Relaxed crystal structures

Ag2ZnSiTe2Se2 (C2), relaxed in r2SCAN+rVV10:
{"group": "C2", "cell": {"a": 13.873, "b": 5.785, "c": 5.746, "beta": 113.68}, "sites": [["Ag", "4c", 0.2493, 0, 0.2897], ["Zn", "2a", 0, 0.5042, 0], ["Si", "2b", 0, 0.0314, 0.5], ["Te", "4c", 0.1207, 0.7734, 0.8534], ["Se", "4c", 0.1054, 0.2498, 0.3633]]}

MgZn3Te4 (I-42m), relaxed in r2SCANh:
{"group": "I-42m", "cell": {"a": 6.205, "c": 12.384}, "sites": [["Mg", "2a", 0, 0, 0], ["Zn", "2b", 0, 0, 0.5], ["Zn", "4d", 0, 0.5, 0.25], ["Te", "8i", 0.2412, 0.2412, 0.3715]]}

Cu2ZnSiTe2Se2 (C2), relaxed in r2SCAN+rVV10:
{"group": "C2", "cell": {"a": 8.185, "b": 11.318, "c": 5.767, "beta": 135.32}, "sites": [["Cu", "2a", 0, 0, 0], ["Si", "2a", 0, 0.5037, 0], ["Zn", "2b", 0, 0.7701, 0.5], ["Cu", "2b", 0, 0.2741, 0.5], ["Te", "4c", 0.2566, 0.6331, 0.0135], ["Se", "4c", 0.7641, 0.3881, 0.5222]]}
